Relaxed structures: GaMn on amorphous ZrO2

The learned potential PET-MAD made the oxide and the electrode by melting and quenching. DFT then relaxed the atoms toward forces of 0.1 eV/Å.

A periodic stack of oxide and electrode (Ga39Mn39O84Zr42), relaxed in r2SCAN:
204
Lattice="10.5 0 0 0 10.5 0 0 0 26.6423" pbc="T T T"
O 6.569 5.242 0.058
Zr 3.594 9.365 0.079
Zr 3.348 2.465 0.18
Zr 0.953 5.908 0.297
Zr 9.297 9.284 0.634
O 7.911 7.619 0.755
Zr 9.953 2.326 0.875
Zr 6.702 0.917 1.118
O 4.731 7.94 1.126
O 0.349 4.192 1.18
O 0.097 7.644 1.227
O 0.142 0.362 1.282
O 3.361 0.477 1.307
O 5.166 2.647 1.289
O 7.923 2.692 1.42
Zr 6.674 4.326 1.885
O 4.749 5.5 1.929
O 7.708 9.782 1.901
O 2.533 2.684 2.123
O 1.981 6.013 2.213
O 2.452 8.771 2.168
Zr 1.764 0.204 2.56
Zr 7.233 7.748 2.633
O 7.62 5.798 2.758
Zr 3.754 7.144 2.787
O 10.354 2.468 3.025
O 5.839 0.899 3.104
Zr 1.258 4.064 3.211
Zr 4.309 2.447 3.338
Zr 0.702 7.528 3.251
O 5.942 3.738 3.739
O 8.954 7.866 3.706
O 0.475 9.58 3.71
O 0.018 5.663 3.839
O 5.458 7.769 3.771
O 8.584 0.712 4.197
O 2.86 0.926 4.151
O 3.171 4.08 4.177
O 2.47 7.377 4.45
Zr 6.591 0.651 4.98
Zr 9.554 2.365 5.025
O 8.549 4.153 5.055
Zr 9.473 9.56 5.126
O 0.896 3.356 5.173
Zr 8.999 6.098 5.171
O 4.858 2.098 5.392
O 7.455 9.249 5.402
O 6.948 6.189 5.553
O 0.025 7.733 5.649
Zr 6.435 3.967 5.755
Zr 5.787 7.941 5.887
O 5.07 9.957 5.898
O 7.444 2.162 5.994
Zr 3.357 0.541 6.068
O 10.22 0.686 6.184
Zr 2.803 3.888 6.182
Zr 2.032 7.597 6.486
O 2.19 9.577 6.626
O 4.705 4.582 6.727
O 4.106 7.281 6.709
O 1.945 5.519 6.891
O 2.582 2.092 7.155
Ga 9.829 5.712 7.987
Ga 10.311 0.449 8.051
Ga 4.477 5.952 8.29
Ga 6.857 7.728 8.411
Ga 7.387 4.819 8.524
Mn 1.678 2.622 8.746
Ga 9.63 2.972 8.792
Mn 1.866 5.509 8.829
Ga 9.145 8.823 8.968
Ga 5.917 0.195 9.6
Mn 2.396 7.244 9.842
Ga 7.233 2.293 9.855
Mn 0.75 1.377 10.048
Mn 8.514 6.668 9.955
Mn 0.226 7.117 9.951
Ga 1.46 9.52 10.037
Ga 5.331 3.812 10.121
Mn 2.783 3.933 10.064
Ga 4.556 8.405 10.1
Mn 8.909 0.487 10.181
Ga 3.423 1.418 10.208
Mn 10.453 4.714 10.315
Mn 6.16 6.271 10.287
Mn 6.96 8.719 10.77
Mn 4.043 5.863 10.923
Mn 8.074 4.55 11.05
Mn 9.211 2.566 11.37
Mn 1.679 5.64 11.443
Mn 1.547 2.854 11.563
Mn 9.289 8.799 11.569
Mn 7.786 0.618 11.859
Mn 9.767 6.281 11.932
Mn 7.618 6.865 12.119
Mn 3.009 7.768 12.124
Mn 0.887 8.114 12.148
Ga 5.334 10.493 12.201
Ga 0.144 0.555 12.286
Ga 4.04 3.302 12.329
Mn 5.877 5.149 12.266
Mn 6.706 2.844 12.4
Ga 5.322 7.653 12.723
Ga 10.386 4.104 12.778
Mn 7.34 9.071 13.02
Mn 7.922 4.559 13.281
Ga 2.749 10.081 13.267
Mn 3.747 5.705 13.361
Mn 8.94 2.116 13.506
Mn 2.158 4.397 13.613
Mn 2.137 2.082 13.713
Mn 0.946 6.358 13.718
Mn 4.253 1.404 13.917
Mn 8.88 10.278 13.916
Ga 9.129 7.647 13.954
Mn 0.471 9.202 14.102
Ga 6.759 1.046 14.222
Mn 2.78 7.807 14.228
Mn 6.981 6.417 14.286
Ga 5.643 4.09 14.482
Mn 9.706 5.369 14.72
Mn 0.641 0.811 14.781
Ga 0.243 3.222 15.333
Ga 4.883 6.87 15.549
Ga 4.422 9.562 15.45
Ga 6.928 8.884 15.554
Ga 3.431 3.532 15.663
Ga 2.288 5.728 15.736
Mn 0.46 7.412 15.674
Ga 7.701 4.654 16.039
Ga 2.662 1.169 16.163
Ga 9.014 1.349 16.174
Ga 1.891 9.295 16.227
Ga 5.203 1.661 16.269
Ga 9.563 9.413 16.273
Ga 8.501 7.005 16.614
Ga 10.241 5.203 17.269
Ga 7.182 2.649 17.38
Ga 3.881 6.654 17.856
Ga 1.441 7.191 17.919
O 6.855 3.067 19.228
O 4.759 5.955 19.51
O 0.428 7.414 19.809
O 8.395 5.172 20.234
O 5.28 0.197 20.303
Zr 10.402 5.509 20.323
O 1.931 5.037 20.439
Zr 6.6 6.176 20.384
O 6.931 8.091 20.384
O 3.432 2.038 20.55
Zr 5.523 2.254 20.557
O 10.456 3.306 20.616
O 1.502 0.151 20.777
O 7.552 1.299 20.887
Zr 8.415 3.135 20.918
Zr 3.424 6.311 21.124
O 2.847 8.372 21.118
Zr 0.591 8.957 21.066
Zr 3.468 10.364 21.282
Zr 1.961 3.162 21.359
Zr 6.956 9.895 21.353
O 9.122 9.362 21.472
O 6.494 4.006 21.591
O 5.36 6.496 21.936
O 3.526 4.338 22.169
O 10.189 5.516 22.331
O 5.419 1.944 22.583
O 5.277 9.558 22.634
O 8.736 2.958 22.95
O 0.572 8.437 23.044
O 3.017 0.587 23.097
O 3.125 6.714 23.202
O 7.575 0.003 23.422
O 1.449 3.12 23.368
Zr 9.071 9.088 23.543
Zr 6.037 3.825 23.641
Zr 5.283 7.662 23.637
O 7.463 7.762 23.576
O 10.15 0.399 24.053
Zr 9.767 4.596 24.098
Zr 5.007 0.789 24.244
Zr 2.921 4.557 24.153
O 7.704 5.035 24.171
O 4.888 5.367 24.439
Zr 8.488 1.586 24.514
Zr 1.986 7.835 24.46
Zr 1.56 0.919 24.593
O 3.846 8.814 24.625
O 4.127 2.903 24.669
O 1.238 5.695 24.75
O 6.576 2.22 24.856
O 9.247 8.443 25.442
O 9.575 3.003 25.489
O 5.828 7.429 25.531
O 3.448 0.766 25.561
Zr 7.789 6.717 25.559
O 1.59 9.569 25.562
O 9.586 5.761 25.847
O 1.388 2.096 26.218
O 5.637 0.007 26.306
O 2.668 7.212 26.326
O 3.06 4.576 26.374
O 8.511 0.677 26.468
Zr 4.673 6.052 26.608

A periodic stack of oxide and electrode (Ga39Mn39O84Zr42), relaxed in r2SCAN:
204
Lattice="10.5 0 0 0 10.5 0 0 0 26.3329" pbc="T T T"
Zr 7.102 1.147 0.016
Zr 6.899 5.755 0.022
O 2.962 8.362 0.021
O 3.325 0.814 0.342
Zr 2.357 2.624 0.268
Zr 9.71 3.166 0.36
O 8.824 5.048 0.715
O 0.915 4.369 0.85
O 0.55 1.885 1.237
O 0.373 7.095 1.256
O 8.048 2.629 1.388
O 3.029 6.147 1.387
Zr 9.295 8.713 1.361
O 3.767 3.043 1.776
O 6.128 4.99 1.776
O 6.168 0.969 1.887
Zr 2.253 8.275 1.854
O 0.688 9.531 1.96
Zr 4.198 1.006 2.332
O 3.855 9.453 2.439
Zr 4.132 4.96 2.647
Zr 0.646 5.503 2.6
O 8.337 7.584 2.62
O 8.848 10.311 2.551
Zr 7.681 4.141 2.854
Zr 0.217 0.747 3.004
O 2.294 1.184 3.318
O 9.646 4.48 3.433
O 2.181 4.692 3.638
Zr 7.346 0.682 3.715
O 4.898 6.579 3.663
O 2.537 7.617 3.727
O 6.408 9.322 3.727
O 6.616 2.808 3.777
O 9.2 1.83 3.921
O 4.693 0.861 4.346
O 0.158 6.729 4.279
Zr 4.527 8.594 4.252
O 7.446 5.586 4.489
Zr 7.67 7.866 4.509
O 4.471 4.106 4.552
O 0.574 0.213 4.959
Zr 2.546 0.783 5.276
O 8.602 9.501 5.268
Zr 9.469 5.368 5.505
Zr 5.613 2.526 5.625
Zr 2.476 4.059 5.603
Zr 5.42 5.744 5.62
Zr 1.742 7.238 5.587
O 3.147 9.312 5.563
O 7.272 1.323 5.712
O 1.131 2.55 5.664
O 5.905 7.722 5.677
Zr 9.623 1.798 5.905
O 3.416 6.032 6.088
O 0.96 5.328 6.211
O 3.597 2.326 6.272
O 8.709 7.086 6.301
O 9.142 3.637 6.364
O 6.03 4.152 6.64
O 0.738 8.319 6.894
Zr 9.415 8.96 7.007
O 9.672 0.506 7.504
Ga 7.159 8.932 9.024
Ga 10.02 1.022 9.318
Ga 1.888 2.336 9.64
Ga 5.843 6.448 9.646
Ga 6.394 2.969 10.346
Ga 6.333 0.357 10.41
Ga 9.578 9.091 10.403
Ga 4.217 4.581 10.476
Ga 1.758 10.385 10.478
Ga 8.014 5.384 10.644
Ga 10.372 6.65 10.624
Ga 3.128 7.205 10.974
Ga 10.275 3.027 11.08
Mn 8.37 1.542 11.17
Mn 1.918 4.11 11.341
Ga 3.995 0.957 11.431
Ga 6.998 7.917 11.369
Mn 1.122 8.407 11.776
Mn 10.223 0.624 12.107
Mn 1.912 2.164 12.225
Mn 8.121 3.443 12.192
Mn 9.916 5.048 12.345
Mn 5.95 4.394 12.374
Mn 5.142 6.655 12.382
Mn 8.21 9.733 12.351
Mn 6.178 1.825 12.727
Mn 1.243 6.483 12.724
Mn 3.376 5.43 12.864
Mn 9.2 7.861 12.884
Ga 4.035 3.092 13.043
Ga 5.697 9.927 12.961
Ga 1.859 10.354 13.212
Ga 7.866 5.776 13.446
Ga 3.292 8.158 13.354
Ga 1.248 4.119 13.624
Ga 8.331 1.329 13.766
Mn 6.346 7.711 13.78
Mn 0.207 1.849 14.015
Mn 3.963 0.824 14.098
Mn 9.936 9.872 14.129
Mn 0.838 8.265 14.153
Mn 6.992 3.338 14.251
Mn 9.346 3.613 14.274
Mn 5.588 5.226 14.348
Mn 10.252 5.92 14.622
Ga 7.531 9.593 14.835
Mn 2.372 2.347 14.894
Mn 3.206 4.881 14.949
Mn 4.244 6.923 15.189
Mn 4.914 9.343 15.215
Mn 6.194 1.145 15.345
Mn 8.905 7.433 15.269
Mn 1.431 0.434 15.549
Ga 4.827 3.132 15.576
Mn 1.83 6.819 15.567
Mn 2.784 9.122 15.65
Mn 1.101 4.593 16.011
Ga 7.904 5.17 16.038
Mn 9.327 0.31 16.139
Ga 6.385 7.557 16.266
Mn 3.881 0.949 16.36
Ga 8.037 2.534 16.365
Ga 0.328 8.859 16.482
Ga 0.188 2.375 16.576
Ga 5.507 5.326 17.101
Ga 10.303 6.38 17.184
Mn 3.987 7.891 17.319
Ga 8.408 8.579 17.344
Ga 2.678 2.839 17.36
Ga 3.11 5.578 17.397
Mn 5.129 9.917 17.372
Ga 7.32 0.303 17.519
Ga 2.368 10.271 17.848
Ga 5.4 1.916 17.926
Mn 1.967 7.695 17.909
Ga 9.234 4.004 18.084
Mn 1.111 4.553 18.216
Ga 10.454 0.335 18.36
O 4.673 8.832 18.937
O 8.192 8.139 19.187
O 5.69 2.738 19.614
O 8.779 3.305 19.877
Zr 10.088 7.837 19.926
O 1.659 7.897 19.899
Zr 6.389 8.792 20.018
O 1.872 3.976 20.127
O 10.03 9.993 20.057
Zr 2.67 5.979 20.323
Zr 3.816 2.975 20.617
Zr 3.062 9.461 20.558
O 4.266 4.881 20.73
Zr 10.423 4.332 20.779
O 9.351 6.11 20.765
O 2.789 1.118 20.939
O 7.321 10.31 20.977
Zr 7.173 3.11 21.127
O 3.749 7.525 21.26
O 4.932 9.847 21.332
O 6.619 7.344 21.419
Zr 9.162 10.182 21.919
O 5.43 2.224 22.042
O 9.913 8.307 22.009
O 1.444 5.789 22.092
O 8.867 4.125 22.313
O 1.87 9.522 22.282
O 8.001 1.714 22.382
O 0.717 3.094 22.355
O 6.478 4.554 22.418
Zr 8.103 6.095 22.489
Zr 6.088 0.357 22.727
O 3.275 3.175 22.743
Zr 1.999 1.133 22.817
Zr 4.972 7.267 22.84
O 10.429 0.776 23.022
Zr 1.095 7.759 23.331
Zr 9.54 2.582 23.542
O 7.837 9.831 23.537
O 9.592 6.404 23.749
O 3.607 0.538 23.811
Zr 5.212 3.572 23.781
Zr 1.845 4.256 23.759
O 4.29 5.585 23.765
O 5.455 9.084 23.787
O 6.907 6.876 23.962
O 3.264 7.918 24.014
O 6.04 1.687 24.571
O 1.514 2.301 24.699
O 10.224 4.159 24.821
O 1.603 6.058 24.782
O 0.321 8.244 25.001
Zr 7.151 8.701 25.052
O 8.787 1.964 25.318
O 6.426 4.263 25.251
Zr 3.983 9.745 25.253
O 3.29 4.082 25.423
Zr 3.508 6.421 25.62
Zr 10.198 6.217 25.671
O 5.407 7.08 26.05
O 5.811 9.949 26.068
O 8.368 7.365 26.152
O 8.283 9.965 26.326

A periodic stack of oxide and electrode (Ga39Mn39O84Zr42), relaxed in r2SCAN:
204
Lattice="10.5 0 0 0 10.5 0 0 0 26.7041" pbc="T T T"
O 2.372 2.025 0.099
Zr 6.987 9.34 0.136
O 4.992 5.263 0.196
Zr 7.064 2.067 0.281
O 8.947 3.075 0.252
Zr 3.283 3.99 0.251
O 1.044 8.038 0.442
O 4.912 2.359 0.576
O 0.251 0.626 0.792
O 8.996 8.671 0.858
O 8.078 0.45 1.033
O 2.238 5.54 1.053
O 7.32 5.868 1.144
O 2.724 10.16 1.215
O 5.567 0.044 1.298
O 10.043 5.718 1.578
O 0.686 3.213 1.687
Zr 5.356 6.606 1.661
O 3.983 8.042 1.875
O 6.651 8.233 2.047
Zr 1.845 1.477 2.161
O 7.033 2.934 2.156
Zr 1.917 8.485 2.203
Zr 9.114 3.675 2.301
O 3.299 3.481 2.354
Zr 8.58 7.041 2.415
Zr 9.444 10.361 2.443
Zr 5.164 2.393 2.911
Zr 1.648 4.732 2.951
O 3.705 0.942 3.098
Zr 4.858 9.639 3.057
O 1.047 10.287 3.072
O 9.491 1.818 3.189
O 10.083 8.338 3.193
O 8.209 5.176 3.394
O 1.819 6.768 3.363
O 5.312 6.004 3.512
O 6.072 0.765 3.883
O 10.39 4.22 4.048
O 3.121 9.008 4.059
O 1.672 2.108 4.204
O 8.453 9.991 4.207
O 5.109 3.251 4.703
O 8.111 7.272 4.653
O 2.45 4.838 4.877
O 5.754 8.872 4.856
Zr 2.038 0.008 5.051
Zr 10.283 2.339 5.242
Zr 5.825 6.827 5.197
Zr 8.91 5.336 5.278
Zr 2.196 6.915 5.322
Zr 9.748 8.64 5.353
Zr 6.967 10.356 5.446
O 0.023 0.347 5.583
O 8.497 3.314 5.736
O 10.461 6.597 5.705
O 1.293 8.699 5.854
Zr 2.945 3.065 5.956
O 4.05 6.895 6.027
O 3.268 1.066 6.114
O 6.89 5.384 6.164
Zr 6.205 3.433 6.35
O 1.073 3.032 6.589
O 6.573 1.399 6.775
O 8.284 9.263 6.761
O 4.466 3.625 7.184
Ga 6.46 1.049 8.628
Ga 8.454 9.495 8.696
Ga 9.41 4.428 8.924
Ga 1.141 3.741 9.733
Ga 8.668 2.031 9.904
Ga 0.225 9.286 9.87
Ga 9.501 6.663 10.196
Ga 0.793 1.285 10.526
Mn 7.015 0.03 10.587
Ga 5.697 2.434 10.588
Ga 6.547 6.696 10.689
Ga 2.376 8.171 10.773
Mn 3.667 3.91 11.013
Mn 8.145 8.642 10.953
Ga 7.958 4.334 11.173
Ga 1.952 5.731 11.201
Ga 5.332 8.877 11.248
Mn 4.126 6.654 11.622
Ga 3.215 0.991 11.948
Mn 5.679 4.668 11.888
Ga 9.001 0.375 11.985
Mn 9.848 2.842 11.967
Mn 1.93 3.179 11.997
Mn 10.315 4.966 11.977
Mn 1.207 9.887 12.154
Mn 5.748 0.567 12.412
Mn 10.093 8.424 12.356
Ga 8.444 6.468 12.706
Mn 7.326 2.505 12.814
Mn 4.81 2.571 12.886
Mn 3.355 9.167 12.867
Mn 7.711 8.855 13.038
Mn 0.866 1.249 13.136
Ga 3.529 4.68 13.333
Mn 3.044 7.045 13.41
Ga 5.846 7.058 13.423
Mn 0.702 6.329 13.506
Mn 8.705 4.217 13.783
Mn 6.214 4.512 13.83
Mn 0.815 3.793 13.921
Mn 9.381 1.914 13.992
Mn 7.434 0.455 14.138
Mn 2.643 2.463 14.169
Mn 9.668 9.994 14.193
Ga 1.322 8.73 14.286
Ga 5.386 9.549 14.274
Mn 3.069 0.265 14.517
Mn 9.633 7.576 14.519
Mn 4.936 1.457 14.864
Mn 7.706 6.247 15.132
Mn 4.71 6.043 15.304
Mn 3.51 8.238 15.342
Mn 0.804 0.998 15.383
Ga 7.225 2.739 15.409
Mn 2.582 5.673 15.388
Ga 7.846 8.798 15.573
Mn 9.748 3.169 15.702
Ga 4.42 3.708 15.697
Ga 10.471 5.474 15.669
Mn 5.558 7.955 16.122
Mn 6.574 0.244 16.16
Ga 8.92 0.851 16.275
Mn 10.363 9.281 16.331
Ga 1.606 3.57 16.391
Mn 1.959 9.845 16.441
Mn 8.291 4.786 16.552
Ga 1.382 7.38 16.684
Ga 2.986 1.609 16.812
Ga 4.345 9.972 16.968
Ga 9.166 7.126 17.196
Ga 6.459 6.149 17.365
Ga 5.48 1.945 17.517
Ga 3.77 6.751 17.577
Ga 0.485 0.85 17.985
Ga 9.369 2.947 18.075
Ga 6.528 8.96 18.175
Ga 8.875 9.689 18.336
Ga 6.89 3.778 18.399
O 1.072 5.956 19.634
O 3.524 4.333 19.983
O 2.096 9.444 20.016
O 6.077 9.226 20.109
O 4.4 1.214 20.172
O 6.492 3.892 20.258
Zr 2.897 6.156 20.349
Zr 4.047 9.76 20.4
O 9.725 8.101 20.505
Zr 0.344 9.856 20.725
Zr 4.626 3.027 20.89
O 9.213 4.432 21.081
O 4.133 7.681 21.066
Zr 7.7 8.46 21.108
Zr 10.412 6.237 21.168
O 6.59 6.541 21.168
O 0.852 1.348 21.506
Zr 7.382 4.824 21.851
O 1.522 7.135 21.997
Zr 10.332 2.942 22.092
O 8.671 10.015 22.094
O 0.885 4.631 22.339
O 3.684 10.182 22.385
O 3.656 5.431 22.496
O 8.769 6.784 22.457
O 3.452 2.592 22.64
O 5.854 3.645 22.58
O 0.99 9.649 22.64
Zr 5.079 6.819 22.663
O 8.674 2.48 23.031
O 6.553 8.537 23.038
O 6.195 0.913 23.065
Zr 2.124 0.824 23.251
Zr 8.146 0.625 23.687
Zr 2.312 4.407 23.781
O 6.722 5.835 23.831
O 3.933 8.015 23.835
Zr 1.85 8.065 23.763
O 1.078 2.522 23.935
Zr 5.093 9.783 23.909
Zr 5.233 2.547 24.085
Zr 8.341 7.425 24.32
O 3.922 0.956 24.633
O 1.95 6.238 24.73
O 10.445 7.822 24.81
O 3.851 3.804 24.99
O 8.424 9.385 25.036
O 1.738 9.938 24.968
O 9.802 0.946 25.08
O 6.664 3.385 25.378
O 6.662 0.686 25.487
O 9.001 5.816 25.512
O 1.2 4.204 25.822
O 6.853 7.473 25.84
Zr 6.96 5.348 25.927
O 4.967 9.333 25.876
Zr 10.366 9.596 25.983
Zr 0.284 2.379 26.195
Zr 0.503 6.157 26.369
Zr 4.001 0.472 26.678

A periodic stack of oxide and electrode (Ga39Mn39O84Zr42), relaxed in r2SCAN:
204
Lattice="10.5 0 0 0 10.5 0 0 0 27.0632" pbc="T T T"
Zr 3.518 9.849 0.031
O 8.035 0.396 0.089
O 8.526 3.36 0.097
Zr 7.705 5.619 0.086
Zr 7.223 9.048 0.141
Zr 6.602 2.084 0.216
Zr 4.107 6.258 0.344
O 2.111 6.42 0.573
O 10.307 1.575 1.026
O 0.472 4.067 1.148
O 8.337 7.592 1.129
O 3.898 8.222 1.227
O 10.432 9.397 1.315
O 2.563 0.334 1.428
O 3.389 4.478 1.624
O 5.15 1.767 1.762
O 0.196 6.869 1.994
O 6.136 9.42 1.955
Zr 9.255 3.186 2.133
O 7.963 4.904 2.051
O 5.442 6.345 2.1
O 7.55 2.056 2.155
Zr 1.494 5.321 2.288
Zr 0.854 0.517 2.443
Zr 3.849 2.855 2.798
Zr 4.887 8.066 2.998
Zr 9.47 8.206 2.966
Zr 6.584 0.571 3.189
O 8.377 9.992 3.313
O 2.114 1.991 3.467
Zr 6.71 5.436 3.505
O 10.016 1.836 3.563
O 10.237 4.425 3.616
O 2.987 7.402 3.683
O 5.193 4.035 3.863
O 7.949 7.075 4.017
O 0.415 9.645 3.988
O 2.423 4.498 4.167
O 4.918 1.502 4.444
O 5.704 9.413 4.495
O 0.011 7.168 4.694
O 5.451 6.736 4.755
Zr 0.769 3.012 4.851
O 7.472 1.414 4.959
O 7.58 4.316 5
Zr 9.25 0.407 5.09
Zr 1.807 8.17 5.088
Zr 3.777 5.562 5.302
Zr 9.375 5.586 5.41
Zr 5.997 2.939 5.581
O 2.89 9.769 5.713
Zr 7.102 7.973 5.919
O 0.148 1.498 5.989
O 8.509 9.31 6.03
Zr 4.705 10.399 5.985
O 0.133 4.377 6.208
O 2.582 6.783 6.267
O 4.728 4.262 6.424
O 8.133 6.529 6.691
O 5.463 1.496 7.048
O 5.622 8.905 7.136
Ga 6.005 1.235 8.952
Ga 5.658 9.035 9.108
Ga 8.276 8.614 9.591
Ga 8.332 0.813 9.799
Ga 2.196 6.766 10.302
Ga 4.757 6.253 10.363
Ga 2.341 9.816 10.401
Ga 0.318 1.597 10.468
Ga 4.612 2.532 10.514
Ga 0.209 8.372 10.503
Mn 4.77 10.395 10.943
Ga 1.526 4.169 11.108
Ga 7.172 5.566 11.064
Mn 6.538 8.491 11.316
Mn 2.485 1.613 11.476
Mn 4.158 8.31 11.622
Mn 8.855 7.16 11.708
Mn 8.908 9.639 11.692
Ga 9.273 4.242 11.834
Ga 6.883 2.835 11.962
Mn 5.14 4.488 11.994
Mn 6.978 0.342 12.07
Mn 9.008 1.654 12.093
Mn 0.322 6.161 12.292
Mn 3.361 3.35 12.497
Mn 1.82 8.218 12.505
Mn 0.654 10.471 12.504
Ga 3.139 5.989 12.681
Mn 3.117 10.216 12.759
Mn 4.72 1.365 12.879
Mn 0.515 2.673 12.991
Ga 5.797 6.833 13.085
Mn 10.139 8.39 13.25
Mn 5.404 9.575 13.208
Mn 7.6 8.774 13.402
Mn 8.399 6.307 13.642
Mn 7.122 4.593 13.737
Mn 8.766 0.205 13.765
Mn 2.379 1.493 13.847
Mn 8.571 2.948 14.018
Mn 10.291 5.066 14.045
Mn 3.561 8.146 14.003
Mn 6.556 1.267 14.232
Mn 4.779 4.628 14.218
Ga 2.127 4.135 14.419
Mn 1.654 9.648 14.486
Mn 0.156 0.99 14.556
Mn 4.308 2.634 14.75
Ga 1.383 7.035 14.669
Mn 4.035 10.454 14.979
Mn 3.806 6.354 15.231
Mn 7.982 7.59 15.426
Ga 5.561 8.222 15.357
Mn 6.925 10.135 15.402
Ga 9.764 9.274 15.581
Ga 10.492 3.131 15.718
Ga 6.57 3.2 15.743
Mn 8.591 4.887 15.852
Ga 6.258 5.846 15.883
Mn 9.858 6.621 15.944
Ga 8.579 1.352 16.024
Mn 2.415 2.305 16.2
Mn 1.149 5.2 16.398
Ga 2.991 8.613 16.478
Ga 3.669 4.278 16.62
Ga 1.419 0.267 16.83
Ga 4.527 1.484 17.049
Ga 5.381 9.665 17.541
Ga 8.064 9.277 17.78
Ga 3.096 6.392 17.872
Ga 7.976 6.693 17.869
Ga 0.705 7.131 17.982
Ga 7.078 1.235 18.13
Ga 7.307 4.027 18.093
Ga 9.796 4.818 18.155
Ga 1.443 2.984 18.253
Ga 5.467 7.127 18.38
Ga 0.13 9.474 18.462
O 1.036 2.834 20.206
O 5.576 6.871 20.278
O 0.655 9.854 20.343
O 0.57 6.6 20.667
O 3.179 1.203 20.776
O 3.204 8.322 20.831
Zr 7.734 0.152 20.911
Zr 7.051 3.982 20.939
O 5.015 4.197 21.045
O 6.007 9.576 20.992
Zr 0.323 4.652 21.11
Zr 3.87 6.412 21.29
Zr 1.018 1.093 21.413
O 7.167 2.039 21.363
O 7.882 5.81 21.536
Zr 1.088 8.29 21.548
Zr 6.929 7.582 21.618
O 8.529 8.894 21.638
O 2.436 4.808 21.682
Zr 4.085 10.063 21.662
Zr 3.635 2.944 21.836
O 9.552 0.989 21.925
O 9.125 3.734 21.899
O 2.144 10.006 22.586
O 5.29 6.67 22.767
O 1.798 2.294 22.904
O 4.559 1.393 22.96
O 2.591 7.202 22.951
O 7.274 0.199 23.136
O 0.152 5.424 23.128
O 6.923 3.862 23.191
Zr 8.319 2.078 23.373
O 0.185 8.652 23.373
Zr 8.527 5.264 23.528
O 4.686 9.204 23.481
O 7.69 7.394 23.592
O 3.746 3.877 23.722
Zr 8.745 9.257 23.871
Zr 1.99 5.484 23.989
Zr 2.268 8.802 24.407
O 9.286 3.535 24.532
Zr 5.484 0.399 24.587
O 9.323 0.589 24.657
Zr 5.588 7.446 24.694
Zr 2.637 2.232 24.821
Zr 5.56 3.971 24.895
O 3.235 0.193 25.131
O 6.821 2.041 25.066
O 7.132 5.456 25.098
O 6.746 9.178 25.142
O 1.376 6.976 25.201
O 1.709 4.084 25.427
O 4.386 5.696 25.415
O 4.452 2.407 25.739
O 3.854 8.155 25.711
O 0.889 1.721 25.794
O 9.256 8.743 25.943
Zr 10.404 3.502 26.259
O 1.377 9.324 26.254
O 9.625 5.773 26.4
Zr 10.092 0.164 26.54
O 5.408 0.113 26.707
O 6.174 7.16 26.752
O 6.064 4.117 27.011
Zr 0.274 7.471 26.986
